Relaxed structures: BiITe on WSSe

In the stack, the two sheets are strained by up to about 3% to share a cell.

The stack (Bi4I4S7Se7Te4W7), relaxed in r2SCAN+rVV10:
33
Lattice="8.6391 0 0 -4.3195 7.4817 0 0 0 24.6724" pbc="T T F"
S 3.705 0.715 7.01
S 0.618 1.781 7.01
S 6.169 2.851 7.01
S 3.085 3.917 7.011
S 0.001 4.987 7.002
S -3.086 6.057 7.009
S 2.469 7.125 7.01
W 0 0.001 8.531
W 5.556 1.069 8.532
W 2.468 2.137 8.534
W -0.619 3.205 8.526
W 4.936 4.277 8.532
W 1.852 5.343 8.528
W -1.233 6.414 8.524
Se 3.707 0.71 10.222
Se 0.614 1.782 10.226
Se 6.169 2.855 10.224
Se 3.083 3.918 10.228
Se -0.003 4.986 10.207
Se -3.081 6.061 10.22
Se 2.468 7.122 10.225
Te 2.468 1.419 13.864
Te 6.79 1.417 13.863
Te 0.314 5.16 13.876
Te 4.626 5.153 13.865
Bi 0.309 0.171 15.596
Bi 4.629 0.171 15.599
Bi -1.851 3.909 15.598
Bi 2.471 3.911 15.6
I 0.308 2.662 17.685
I 4.631 2.664 17.686
I -1.85 6.405 17.685
I 2.47 6.405 17.685
